Relaxed structures from a DFT study of an O vacancy near the interface of amorphous Al2O3 on amorphous In3GaZn2O8

They can include metastable forms and reference structures, such as a clean host or a free molecule. Learned potentials proposed many of the starting structures, and made any amorphous part.

A periodic cell (Al52Ga10In30O157Zn20, charge +2), relaxed in r2SCAN:
269
Lattice="11 0 0 0 11 0 0 0 26.1985" pbc="T T T"
Ga 5.267 5.024 0.208
O 0.376 10.146 0.174
In 8.248 3.514 0.303
O 7.512 9.322 0.278
In 2.383 3.707 0.609
Zn 3.584 0.37 0.804
Zn 6.953 0.105 0.881
O 6.202 6.714 0.868
O 5.947 3.234 0.974
O 9.067 5.263 1.032
In 9.453 9.26 1.057
O 3.737 5.312 1.233
In 3.221 7.465 1.207
O 1.147 7.789 1.215
In 10.983 5.985 1.543
Zn 10.986 2.416 1.604
O 9.123 2.365 1.739
O 3.223 9.697 1.746
Zn 7.89 6.546 1.762
O 3.281 2.097 1.912
Zn 1.288 9.825 1.979
O 0.952 3.995 2.276
O 5.793 0.139 2.432
O 9.328 7.62 2.402
O 8.781 10.641 2.496
O 0.827 0.817 2.554
In 5.395 2.193 2.672
O 3.935 7.313 3.116
Zn 4.186 5.319 3.316
Ga 10.25 0.13 3.522
Ga 2.307 1.586 3.467
Zn 8.886 2.869 3.568
O 0.527 6.53 3.635
O 0.144 9.473 3.62
In 4.235 9.516 3.594
O 5.16 3.832 3.848
O 7.184 2.013 3.924
Ga 10.148 7.735 4.123
In 7.223 10.825 4.184
O 3.495 0.414 4.287
O 9.605 4.458 4.329
O 6.104 9.037 4.297
In 0.707 4.441 4.376
Zn 2.327 7.079 4.387
O 10.039 1.554 4.583
O 2.775 5.234 4.674
O 1.766 2.605 4.883
O 8.581 7.264 5.134
O 2.877 8.758 5.188
In 6.528 7.399 5.45
Zn 1.129 9.565 5.361
In 6.251 3.079 5.521
O 8.832 10.265 5.562
O 6.79 5.248 5.81
O 10.914 8.096 5.885
O 6.264 0.604 5.971
Zn 4.261 0.733 6.044
In 8.877 5.034 6.138
In 9.149 1.173 6.455
Zn 1.099 1.643 6.471
O 4.431 2.674 6.474
In 2.821 4.153 6.48
O 0.809 4.908 6.501
O 4.819 6.9 6.456
O 7.997 3.036 6.724
In 9.08 8.544 6.901
O 0.957 10.728 6.858
Zn 0.471 6.629 7.13
In 3.717 8.431 7.181
O 10.534 2.381 7.319
Zn 5.668 5.402 7.416
O 7.069 8.572 7.59
O 4.237 10.447 7.595
O 9.487 6.348 7.652
O 2.125 2.615 7.828
O 1.752 7.908 7.932
In 6.431 10.771 7.902
O 4.02 4.729 8.236
O 8.37 0.552 8.332
Ga 0.901 9.602 8.283
In 4.017 2.519 8.677
In 7.729 2.799 8.835
O 10.137 9.157 8.779
O 5.929 1.699 8.895
O 6.787 4.845 8.942
In 0.36 3.016 9.091
O 4.335 8.129 9.248
Zn 8.649 5.57 9.257
O 9.399 3.825 9.728
In 6.519 8.062 9.653
Zn 2.244 7.605 9.882
O 1.834 9.706 9.87
In 4.032 10.17 9.918
O 6.228 10.108 9.984
O 3.326 1.106 10.094
In 9.17 0.088 10.209
O 10.861 1.237 10.171
In 4.743 5.203 10.172
O 8.452 7.226 10.307
Ga 10.115 8.059 10.348
O 1.815 3.755 10.383
O 0.491 6.925 10.612
Zn 1.507 0.464 10.676
O 4.636 3.249 10.742
Zn 5.93 1.714 10.945
O 7.912 1.695 10.868
O 3.166 6.384 11.088
O 5.983 6.564 11.103
O 9.825 9.525 11.505
Ga 2.976 2.751 11.553
In 1.407 5.324 11.829
In 9.15 3.012 11.871
O 3.764 9.59 12.024
Zn 7.803 6.472 12.104
O 2.054 1.319 12.323
In 4.497 7.54 12.3
O 10.821 4.001 12.392
O 7.888 4.597 12.562
O 5.323 1.229 12.699
O 6.249 8.583 12.729
O 2.906 4.11 12.811
Zn 5.53 10.357 12.888
O 9.968 1.392 13.246
Ga 9.916 8.974 13.288
O 8.708 7.569 13.464
Ga 0.778 1.442 13.588
In 2.448 9.494 13.641
O 0.622 8.395 13.712
O 0.906 5.67 13.996
O 3.388 7.557 14.001
Al 10.937 4.239 14.115
Ga 5.885 2.085 14.202
O 5.666 3.926 14.245
Al 7.515 4.26 14.259
Zn 3.833 4.524 14.338
O 7.699 2.449 14.428
In 7.152 8.498 14.6
O 1.286 10.966 14.573
O 0.898 2.894 14.709
O 6.374 10.458 14.702
O 9.4 9.926 14.814
Al 0.75 7.099 14.925
O 9.418 4.526 14.959
In 9.109 1.081 15.186
O 7.27 5.731 15.353
O 3.048 9.403 15.724
O 10.203 7.26 15.838
Al 3.627 7.649 15.843
O 5.245 1.584 15.92
O 4.036 5.776 15.892
Al 8.976 5.966 15.931
O 5.606 7.696 15.954
O 1.907 6.888 16.217
Al 6.139 0.076 16.303
O 2.985 3.525 16.265
Al 9.761 8.961 16.299
Al 1.791 10.534 16.259
Al 5.755 5.866 16.383
Al 1.203 2.642 16.454
O 8.079 8.473 16.633
O 10.368 2.062 16.667
Al 2.368 5.194 16.682
O 7.825 0.401 16.798
O 2.021 1.148 16.887
Al 4.524 2.882 16.931
O 0.271 9.723 16.945
O 0.635 4.293 17.074
O 5.724 4.19 17.217
Al 9.78 3.562 17.428
O 5.493 9.866 17.421
O 8.898 5.149 17.506
Al 6.53 8.287 17.485
O 8.036 2.88 17.84
O 3.848 7.758 17.866
O 6.627 6.415 17.964
Al 7.271 4.462 18.079
O 2.58 10.262 18.234
Al 7.931 1.225 18.349
Al 4.073 9.409 18.346
O 4.186 2.023 18.424
O 2.55 5.298 18.441
Al 2.523 1.131 18.697
Al 0.818 9.606 18.672
O 1.421 2.559 18.867
Al 2.697 6.96 18.932
Al 1.123 4.356 19.085
O 6.476 0.62 19.191
O 10.172 3.474 19.23
O 1.311 7.987 19.159
O 6.834 8.564 19.248
O 10.142 9.075 19.299
O 9.324 0.878 19.397
O 0.048 5.72 19.522
O 0.782 0.181 19.591
Al 10.886 1.842 19.584
Al 7.223 6.835 19.669
O 7.49 4.732 19.848
Al 5.046 1.552 19.914
Al 10.669 7.425 19.933
Al 9.432 5.02 20.012
O 8.922 6.793 20.074
O 4.54 9.37 20.162
Al 6.392 10.02 20.269
Al 9.485 10.344 20.287
O 3.35 0.889 20.401
O 3.412 6.805 20.538
O 5.919 6.411 20.839
O 5.836 2.864 20.923
O 1.898 4.284 20.907
O 7.966 10.196 21.096
Al 6.14 4.656 21.204
O 0.451 1.877 21.322
Al 4.81 7.781 21.272
O 5.56 0.368 21.405
Al 0.983 0.154 21.464
Al 3.817 10.514 21.482
Al 2.958 5.506 21.632
O 0.175 7.4 21.646
O 2.136 9.784 21.602
O 9.787 4.616 21.723
O 10.438 10.381 21.752
O 6.149 8.738 22.022
Al 1.421 3.067 22.098
Al 6.393 1.726 22.229
O 4.408 4.672 22.291
Al 1.723 8.105 22.424
Al 0.163 5.721 22.541
Al 7.581 9.459 22.644
O 8.081 2.097 22.716
O 7.197 4.781 22.677
O 3.682 8.079 22.688
O 1.924 6.274 22.825
Al 8.728 3.82 22.895
O 2.82 2.372 23.008
O 0.718 4.037 23.326
O 3.989 10.796 23.336
O 9.037 8.843 23.422
Al 10.499 9.966 23.443
O 1.038 0.386 23.466
Al 4.142 3.42 23.522
O 5.525 2.311 23.659
O 7.03 10.846 23.705
Al 2.687 0.817 23.892
O 0.771 8.766 23.888
O 10.15 5.928 23.977
Al 6.608 5.66 24.085
Al 8.323 1.11 24.232
Al 4.066 7.72 24.336
Al 9.309 7.364 24.396
Al 5.38 10.569 24.422
O 9.821 0.265 24.562
O 9.283 3.499 24.559
O 5.019 6.257 24.641
O 7.569 7.036 24.653
Al 10.945 4.134 24.886
O 5.3 8.88 24.99
O 6.648 4.35 25.242
Al 0.518 0.722 25.33
O 4.071 3.534 25.32
O 2.731 7.941 25.434
Al 5.735 2.427 25.508
O 2.35 0.778 25.58
O 7.463 1.647 25.674
Al 0.924 8.406 25.663
O 5.156 0.665 25.807
O 0.41 2.471 25.832
O 10.152 7.879 25.83
Al 6.588 7.982 25.839
O 0.933 5.074 26.023

A periodic cell (Al52Ga10In30O157Zn20), relaxed in r2SCAN:
269
Lattice="11 0 0 0 11 0 0 0 26.1985" pbc="T T T"
Ga 5.101 5.115 0.104
O 0.335 10.044 0.181
O 7.506 9.383 0.281
In 8.074 3.641 0.472
O 5.542 6.973 0.641
In 2.348 3.692 0.699
Zn 3.618 0.331 0.804
Zn 7.201 0.226 0.958
O 5.893 3.255 0.971
In 9.415 9.108 1.062
O 8.918 5.355 1.179
In 3.386 7.476 1.153
O 1.215 7.713 1.186
O 3.647 5.243 1.288
In 10.922 6.007 1.561
O 9.07 2.376 1.736
Zn 10.937 2.369 1.678
O 3.233 9.674 1.76
O 3.243 2.053 1.899
Zn 1.291 9.701 1.983
O 0.887 3.973 2.301
O 5.842 0.159 2.353
O 8.812 10.611 2.447
O 0.824 0.774 2.543
Zn 7.859 6.283 2.479
O 9.428 7.578 2.468
In 5.383 2.162 2.661
O 3.937 7.282 3.145
Zn 4.218 5.251 3.307
Ga 10.264 0.075 3.514
Ga 2.304 1.542 3.475
Zn 8.884 2.847 3.607
In 4.234 9.476 3.619
O 0.554 6.513 3.697
O 0.193 9.449 3.664
O 7.191 1.98 3.917
O 4.991 3.663 3.938
Ga 10.185 7.722 4.209
In 7.208 10.798 4.205
O 3.497 0.379 4.298
O 9.622 4.442 4.333
O 6.089 9.066 4.337
In 0.725 4.431 4.411
Zn 2.351 7.065 4.363
In 6.46 6.959 4.547
O 10.041 1.51 4.564
O 2.804 5.224 4.693
O 1.765 2.575 4.885
O 8.588 7.211 5.176
O 2.921 8.711 5.236
Zn 1.186 9.534 5.389
In 6.255 2.964 5.566
O 8.821 10.233 5.568
O 6.79 5.047 5.731
O 6.282 0.62 6.012
O 10.897 8.14 5.978
Zn 4.265 0.675 6.065
In 8.845 5.053 6.125
O 5.211 7.045 6.298
In 9.181 1.133 6.451
Zn 1.184 1.62 6.507
O 4.414 2.605 6.518
In 2.877 4.152 6.473
O 0.835 4.891 6.54
O 8.072 2.991 6.734
In 8.938 8.474 6.909
O 1.097 10.711 6.876
Zn 0.49 6.633 7.122
In 3.937 8.357 7.145
Zn 5.8 5.542 7.337
O 10.598 2.247 7.376
O 4.288 10.408 7.627
O 9.495 6.338 7.668
O 2.153 2.673 7.856
O 1.883 7.861 7.918
In 6.455 10.801 7.976
O 7.235 8.801 8.064
O 4.119 4.817 8.159
Ga 0.969 9.522 8.241
O 8.406 0.59 8.357
In 4.059 2.566 8.682
In 7.794 2.805 8.831
O 10.21 9.153 8.8
O 5.974 1.744 8.871
O 6.829 4.864 8.915
In 0.395 3.061 9.08
Zn 8.65 5.61 9.269
O 4.435 8.12 9.29
O 9.443 3.86 9.728
Zn 2.342 7.542 9.839
O 1.835 9.719 9.867
In 3.975 10.17 9.892
In 6.597 8.243 9.995
O 3.322 1.142 10.082
In 4.877 5.221 10.104
In 9.265 0.078 10.166
O 6.104 10.309 10.209
O 10.858 1.354 10.31
O 1.845 3.757 10.4
O 8.541 7.212 10.414
Ga 10.199 8.059 10.352
O 0.585 6.935 10.638
Zn 1.507 0.493 10.657
O 4.687 3.266 10.714
Zn 5.978 1.611 10.9
O 7.967 1.67 10.866
O 3.244 6.335 11.077
O 6.061 6.519 11.196
Ga 3.039 2.734 11.533
O 9.868 9.526 11.519
In 9.255 2.958 11.827
In 1.464 5.309 11.842
O 3.748 9.56 12.026
Zn 7.912 6.365 12.135
O 2.098 1.303 12.328
In 4.515 7.514 12.304
O 10.847 4.033 12.425
O 7.974 4.518 12.605
O 6.286 8.633 12.624
O 5.305 1.266 12.685
O 2.927 4.066 12.829
Zn 5.522 10.388 12.784
O 10.011 1.4 13.277
Ga 9.928 8.96 13.288
O 8.712 7.556 13.493
Ga 0.827 1.441 13.591
In 2.454 9.482 13.638
O 0.628 8.378 13.733
O 0.944 5.655 14.041
O 3.408 7.544 14.001
Al 10.966 4.228 14.149
Ga 5.887 2.069 14.2
O 5.69 3.914 14.253
Al 7.539 4.208 14.283
Zn 3.852 4.499 14.342
O 7.698 2.411 14.481
In 7.14 8.52 14.549
O 1.295 10.951 14.577
O 0.931 2.879 14.727
O 6.34 10.454 14.666
O 9.397 9.915 14.806
Al 0.758 7.091 14.949
O 9.461 4.486 15.053
In 9.143 1.068 15.192
O 7.29 5.695 15.354
O 3.052 9.389 15.724
Al 3.636 7.639 15.84
O 5.242 1.572 15.924
O 4.039 5.765 15.886
O 10.213 7.254 15.859
O 5.615 7.681 15.91
Al 8.975 5.973 15.956
O 1.92 6.892 16.234
Al 6.141 0.064 16.282
O 2.999 3.517 16.281
Al 9.755 8.959 16.296
Al 1.803 10.526 16.262
Al 5.762 5.848 16.362
Al 1.226 2.634 16.479
O 8.073 8.454 16.605
O 10.392 2.043 16.674
Al 2.37 5.186 16.676
O 7.83 0.377 16.782
O 2.056 1.139 16.88
Al 4.529 2.864 16.946
O 0.265 9.731 16.936
O 0.64 4.302 17.035
O 5.721 4.18 17.208
Al 9.781 3.575 17.358
O 5.483 9.847 17.383
O 8.892 5.164 17.538
Al 6.525 8.275 17.459
O 8.038 2.879 17.788
O 6.608 6.415 17.936
O 3.848 7.748 17.851
Al 7.26 4.449 18.072
O 2.573 10.259 18.228
Al 7.918 1.227 18.326
Al 4.068 9.404 18.324
O 4.198 2.031 18.45
O 2.536 5.294 18.436
Al 2.532 1.139 18.706
Al 0.806 9.626 18.669
O 1.419 2.569 18.823
Al 2.67 6.965 18.908
O 6.464 0.618 19.15
Al 1.089 4.366 19.066
O 1.29 8.001 19.134
O 10.184 3.487 19.164
O 6.809 8.561 19.221
O 10.121 9.1 19.28
O 9.312 0.894 19.375
O 0.025 5.755 19.44
O 0.765 0.2 19.575
Al 10.876 1.855 19.552
Al 7.186 6.828 19.657
O 7.466 4.735 19.828
Al 9.414 5.034 19.92
Al 10.636 7.441 19.897
Al 5.066 1.56 19.956
O 8.894 6.804 20.023
O 4.506 9.37 20.129
Al 6.363 10.015 20.252
Al 9.459 10.364 20.275
O 3.316 0.911 20.407
O 3.361 6.81 20.522
O 5.874 6.402 20.805
O 1.808 4.305 20.909
O 5.888 2.83 20.971
O 7.938 10.222 21.069
Al 6.118 4.635 21.218
Al 4.778 7.782 21.247
O 0.429 1.894 21.295
O 5.533 0.365 21.357
Al 0.951 0.173 21.467
Al 3.78 10.518 21.458
O 9.821 4.613 21.602
Al 2.896 5.517 21.616
O 0.121 7.425 21.614
O 2.086 9.793 21.56
O 10.398 10.403 21.748
O 6.133 8.752 21.968
Al 1.343 3.098 22.114
O 4.345 4.636 22.189
Al 6.472 1.641 22.33
Al 1.668 8.131 22.401
Al 0.058 5.747 22.506
O 3.617 8.124 22.627
Al 7.504 9.573 22.649
O 8.122 2.287 22.735
O 7.177 4.897 22.68
O 1.831 6.271 22.811
Al 8.789 4.105 22.954
O 2.745 2.441 23.061
O 3.945 10.856 23.278
O 1.018 0.4 23.438
O 0.573 4.032 23.356
Al 10.424 10.006 23.447
O 6.914 0.034 23.549
Al 4.125 3.463 23.501
O 8.939 8.923 23.468
O 5.513 2.38 23.663
O 9.718 5.884 23.717
Al 2.653 0.847 23.887
O 0.7 8.779 23.866
Al 6.55 5.759 24.074
Al 8.587 1.593 24.329
Al 4.056 7.779 24.27
O 4.89 6.232 24.369
Al 9.173 7.388 24.384
Al 5.348 10.678 24.369
O 9.828 0.349 24.579
O 9.279 3.376 24.629
O 7.454 7.121 24.746
O 5.287 8.977 24.865
Al 10.992 3.837 24.984
O 4.032 3.61 25.308
O 6.612 4.491 25.284
Al 0.536 0.598 25.377
O 2.723 7.954 25.377
Al 5.7 2.442 25.512
O 2.342 0.645 25.569
Al 0.931 8.347 25.641
O 7.455 1.728 25.693
O 5.088 0.737 25.755
O 10.166 7.749 25.78
O 0.44 2.332 25.894
Al 6.477 8.116 25.881
O 0.8 4.977 26.033

A periodic cell (Al52Ga10In30O157Zn20, charge +1, net moment 1 μB), relaxed in r2SCAN:
269
Lattice="11 0 0 0 11 0 0 0 26.1985" pbc="T T T"
Ga 5.1 5.146 0.083
O 0.348 10.062 0.185
O 7.494 9.381 0.295
In 8.088 3.64 0.488
In 2.369 3.684 0.657
O 5.541 6.977 0.661
Zn 6.98 0.195 0.813
Zn 3.618 0.342 0.8
O 5.91 3.243 0.978
In 9.391 9.121 1.084
In 3.427 7.495 1.16
O 1.266 7.747 1.187
O 3.648 5.246 1.281
O 8.991 5.278 1.311
In 10.983 6.057 1.462
Zn 10.947 2.404 1.641
O 9.087 2.332 1.722
O 3.261 9.682 1.762
O 3.266 2.064 1.903
Zn 1.316 9.726 1.967
O 0.909 3.997 2.265
O 5.823 0.139 2.386
O 0.834 0.813 2.527
O 9.526 7.579 2.472
O 8.847 10.562 2.539
In 5.396 2.167 2.664
Zn 8.473 5.934 3.061
O 4.003 7.278 3.166
Zn 4.186 5.242 3.286
Ga 10.314 0.108 3.507
Ga 2.309 1.565 3.468
Zn 8.889 2.786 3.581
In 4.267 9.51 3.613
O 0.615 6.543 3.681
O 0.283 9.5 3.687
O 7.186 1.974 3.923
O 5.057 3.715 3.916
O 9.512 4.518 4.219
Ga 10.297 7.816 4.182
In 7.254 10.785 4.182
O 3.467 0.383 4.309
In 0.723 4.475 4.333
O 6.131 9.027 4.295
Zn 2.402 7.084 4.373
O 10.042 1.515 4.596
O 2.807 5.232 4.711
In 6.434 7.005 4.723
O 1.741 2.61 4.861
O 8.624 7.166 5.027
O 2.954 8.73 5.244
Zn 1.24 9.578 5.429
In 6.247 2.965 5.562
O 8.813 10.209 5.604
O 6.858 5.077 5.739
O 6.267 0.588 5.983
O 10.894 8.167 5.97
Zn 4.258 0.675 6.067
In 8.944 4.912 6.196
O 0.696 4.902 6.441
O 5.143 7 6.368
In 9.201 1.089 6.492
Zn 1.132 1.663 6.486
O 4.396 2.612 6.495
In 2.827 4.153 6.47
O 8.05 2.962 6.728
In 8.938 8.448 6.895
O 1.01 10.753 6.899
Zn 0.478 6.646 7.106
In 3.899 8.363 7.184
O 10.552 2.357 7.336
Zn 5.797 5.489 7.358
O 9.462 6.34 7.642
O 4.267 10.413 7.625
O 2.118 2.694 7.84
O 1.843 7.867 7.909
O 7.193 8.758 7.988
In 6.446 10.785 7.957
O 4.089 4.796 8.154
Ga 0.926 9.537 8.255
O 8.392 0.585 8.379
In 4.033 2.556 8.668
In 7.768 2.788 8.848
O 10.176 9.124 8.784
O 5.949 1.728 8.86
O 6.815 4.835 8.916
In 0.362 3.034 9.109
Zn 8.63 5.602 9.275
O 4.403 8.124 9.293
O 9.415 3.852 9.731
Zn 2.297 7.567 9.858
In 6.573 8.216 9.942
O 1.825 9.697 9.866
In 3.978 10.174 9.905
O 3.298 1.134 10.062
In 4.819 5.218 10.112
In 9.21 0.077 10.217
O 10.852 1.292 10.241
O 6.124 10.28 10.167
O 1.824 3.757 10.393
O 8.509 7.209 10.394
Ga 10.167 8.053 10.35
O 0.546 6.92 10.623
Zn 1.497 0.466 10.666
O 4.658 3.257 10.701
Zn 5.942 1.622 10.901
O 7.933 1.683 10.878
O 3.21 6.347 11.074
O 6.029 6.521 11.166
Ga 3.011 2.739 11.534
O 9.845 9.518 11.517
In 1.438 5.311 11.843
In 9.194 2.979 11.869
O 3.741 9.567 12.022
Zn 7.871 6.395 12.137
O 2.075 1.306 12.315
In 4.5 7.514 12.303
O 10.826 4.019 12.416
O 7.932 4.545 12.601
O 6.271 8.617 12.637
O 5.293 1.254 12.682
O 2.92 4.079 12.817
Zn 5.514 10.377 12.812
O 9.991 1.387 13.255
Ga 9.918 8.961 13.295
O 8.7 7.56 13.488
Ga 0.806 1.44 13.585
In 2.445 9.484 13.64
O 0.62 8.379 13.72
O 0.922 5.66 14.021
O 3.395 7.548 13.998
Al 10.95 4.231 14.142
Ga 5.878 2.068 14.195
O 5.674 3.911 14.253
Al 7.517 4.221 14.285
Zn 3.834 4.49 14.349
O 7.695 2.417 14.446
In 7.131 8.513 14.561
O 1.286 10.956 14.571
O 0.919 2.882 14.713
O 6.339 10.454 14.669
O 9.392 9.919 14.808
Al 0.748 7.093 14.94
O 9.441 4.494 15.033
In 9.128 1.069 15.187
O 7.277 5.704 15.355
O 3.044 9.394 15.72
Al 3.626 7.642 15.84
O 5.24 1.574 15.919
O 4.032 5.769 15.884
O 10.204 7.257 15.85
O 5.606 7.686 15.916
Al 8.967 5.975 15.952
O 1.91 6.891 16.224
Al 6.135 0.066 16.284
O 2.995 3.52 16.267
Al 9.75 8.961 16.299
Al 1.796 10.531 16.259
Al 5.751 5.855 16.369
Al 1.218 2.635 16.465
O 8.067 8.458 16.608
O 10.382 2.048 16.66
Al 2.366 5.189 16.674
O 7.824 0.384 16.779
O 2.05 1.145 16.875
Al 4.526 2.868 16.941
O 0.263 9.732 16.933
O 0.636 4.3 17.031
O 5.717 4.184 17.207
Al 9.775 3.572 17.364
O 5.48 9.852 17.389
O 8.89 5.163 17.532
Al 6.52 8.279 17.465
O 8.034 2.881 17.788
O 3.84 7.753 17.848
O 6.606 6.417 17.941
Al 7.257 4.452 18.072
O 2.571 10.266 18.227
Al 7.917 1.229 18.326
Al 4.063 9.406 18.326
O 4.197 2.034 18.447
O 2.535 5.295 18.432
Al 2.535 1.144 18.7
Al 0.804 9.624 18.665
O 1.416 2.567 18.827
Al 2.67 6.965 18.91
Al 1.091 4.365 19.063
O 1.292 8.003 19.138
O 6.465 0.621 19.154
O 10.182 3.487 19.168
O 6.809 8.564 19.226
O 10.12 9.098 19.277
O 9.31 0.895 19.375
O 0.029 5.753 19.444
O 0.759 0.194 19.578
Al 10.874 1.854 19.554
Al 7.189 6.832 19.657
O 7.468 4.734 19.829
Al 9.415 5.036 19.921
Al 10.638 7.442 19.897
Al 5.066 1.564 19.954
O 8.896 6.804 20.023
O 4.51 9.371 20.133
Al 6.368 10.021 20.249
Al 9.463 10.364 20.273
O 3.318 0.912 20.406
O 3.37 6.811 20.52
O 5.883 6.403 20.812
O 1.822 4.304 20.901
O 5.888 2.831 20.976
O 7.943 10.219 21.07
Al 6.126 4.637 21.215
Al 4.786 7.784 21.246
O 0.431 1.889 21.299
O 5.535 0.365 21.361
Al 0.952 0.167 21.457
Al 3.786 10.52 21.454
O 9.82 4.623 21.606
Al 2.904 5.519 21.613
O 0.125 7.428 21.617
O 2.093 9.796 21.573
O 10.4 10.402 21.752
O 6.137 8.749 21.983
Al 1.355 3.096 22.097
O 4.353 4.643 22.198
Al 6.478 1.638 22.325
Al 1.673 8.128 22.402
Al 0.066 5.75 22.502
O 3.626 8.118 22.63
Al 7.516 9.567 22.65
O 8.13 2.285 22.732
O 7.186 4.891 22.685
O 1.839 6.272 22.808
Al 8.792 4.087 22.943
O 2.751 2.435 23.052
O 0.584 4.03 23.335
O 3.951 10.852 23.285
O 1.017 0.394 23.454
Al 4.131 3.454 23.488
O 8.947 8.924 23.49
Al 10.431 10.013 23.451
O 6.928 0.032 23.551
O 5.513 2.366 23.665
O 9.755 5.886 23.743
Al 2.655 0.844 23.875
O 0.7 8.777 23.874
Al 6.574 5.754 24.08
Al 8.595 1.595 24.326
Al 4.072 7.781 24.269
O 4.913 6.231 24.397
Al 9.203 7.39 24.4
Al 5.361 10.667 24.353
O 9.834 0.356 24.589
O 9.286 3.381 24.629
O 7.484 7.102 24.774
O 5.31 8.97 24.869
Al 0 3.857 24.957
O 4.048 3.605 25.303
O 6.623 4.484 25.297
Al 0.545 0.612 25.369
O 2.746 7.973 25.379
Al 5.72 2.469 25.503
O 2.364 0.669 25.567
Al 0.956 8.376 25.642
O 7.458 1.745 25.679
O 5.149 0.71 25.783
O 10.187 7.743 25.818
O 0.468 2.357 25.877
Al 6.49 8.094 25.89
O 0.84 4.993 25.989
